Relaxed structures: GaSb/In0.0625Al0.9375As on In0.54Al0.46As(001)

Each layer is strained to the substrate's lattice, and an alloy is one quasirandom cell.

Bulk GaSb, strained in its (001) plane (GaSb), relaxed in r2SCAN+rVV10:
{"group": "I-4m2", "cell": {"a": 4.167, "c": 6.297}, "sites": [["Ga", "2a", 0, 0, 0], ["Sb", "2d", 0, 0.5, 0.75]]}

Bulk In0.0625Al0.9375As, strained in its (001) plane (In0.0625Al0.9375As), relaxed in r2SCAN+rVV10:
{"group": "P-4m2", "cell": {"a": 8.334, "c": 10.964}, "sites": [["Al", "1b", 0.5, 0.5, 0], ["Al", "1c", 0.5, 0.5, 0.5], ["Al", "1d", 0, 0, 0.5], ["Al", "2g", 0, 0.5, 0.4995], ["Al", "2g", 0, 0.5, 0.9998], ["Al", "8l", 0.2517, 0.2518, 0.2522], ["As", "4j", 0, 0.2499, 0.3749], ["As", "4j", 0, 0.2617, 0.8672], ["As", "4k", 0.25, 0.5, 0.1252], ["As", "4k", 0.2513, 0.5, 0.6228], ["In", "1a", 0, 0, 0]]}

A superlattice of the two layers (22 Al, 24 As, 24 Ga, 2 In and 24 Sb atoms), relaxed in r2SCAN:
96
Lattice="8.334 0 0 0 8.334 0 0 0 35.3693" pbc="T T T"
Ga 0 0 0.772
Ga 4.167 0 0.787
Ga 0 4.167 0.779
Ga 4.167 4.167 0.826
Sb 2.08 0 2.358
Sb 6.254 0 2.358
Sb 2.072 4.167 2.374
Sb 6.262 4.167 2.374
Ga 2.08 2.08 3.935
Ga 6.254 2.08 3.936
Ga 2.08 6.254 3.936
Ga 6.254 6.254 3.936
Sb 0 2.081 5.512
Sb 4.167 2.083 5.506
Sb 0 6.253 5.512
Sb 4.167 6.251 5.506
Ga 0 0 7.084
Ga 4.167 0 7.083
Ga 0 4.167 7.083
Ga 4.167 4.167 7.083
Sb 2.081 0 8.655
Sb 6.253 0 8.655
Sb 2.083 4.167 8.659
Sb 6.251 4.167 8.659
Ga 2.08 2.081 10.231
Ga 6.254 2.081 10.231
Ga 2.08 6.253 10.231
Ga 6.254 6.253 10.231
Sb 0 2.083 11.813
Sb 4.167 2.072 11.794
Sb 0 6.251 11.813
Sb 4.167 6.262 11.794
Ga 4.167 4.167 13.34
Ga 0 0 13.392
Ga 4.167 0 13.386
Ga 0 4.167 13.39
Sb 2.109 4.167 14.932
Sb 6.225 4.167 14.932
Sb 2.087 0 14.966
Sb 6.247 0 14.966
Ga 2.11 2.098 16.523
Ga 6.224 2.098 16.523
Ga 2.11 6.236 16.523
Ga 6.224 6.236 16.523
Sb 0 2.176 18.042
Sb 0 6.158 18.042
Sb 4.167 2.081 18.137
Sb 4.167 6.253 18.137
In 0 0 19.714
Al 0 4.167 19.744
Al 4.167 4.167 19.74
Al 4.167 0 19.751
As 2.084 4.167 21.115
As 6.25 4.167 21.115
As 2.171 0 21.193
As 6.163 0 21.193
Al 2.096 2.096 22.505
Al 6.238 2.096 22.505
Al 2.096 6.238 22.505
Al 6.238 6.238 22.505
As 0 2.083 23.847
As 0 6.251 23.847
As 4.167 2.094 23.869
As 4.167 6.24 23.869
Al 0 0 25.214
Al 4.167 0 25.217
Al 0 4.167 25.21
Al 4.167 4.167 25.213
As 2.083 0 26.579
As 6.251 0 26.579
As 2.094 4.167 26.556
As 6.24 4.167 26.556
Al 2.098 2.097 27.923
Al 6.236 2.097 27.923
Al 2.098 6.237 27.923
Al 6.236 6.237 27.923
As 0 2.178 29.229
As 0 6.156 29.229
As 4.167 2.083 29.311
As 4.167 6.251 29.311
In 0 0 30.691
Al 4.167 0 30.684
Al 0 4.167 30.677
Al 4.167 4.167 30.678
As 2.085 4.167 32.046
As 6.249 4.167 32.046
As 2.186 0 32.142
As 6.148 0 32.142
Al 2.102 2.104 33.439
Al 6.232 2.104 33.439
Al 2.102 6.23 33.439
Al 6.232 6.23 33.439
As 0 2.086 34.765
As 4.167 2.106 34.808
As 0 6.248 34.765
As 4.167 6.228 34.808
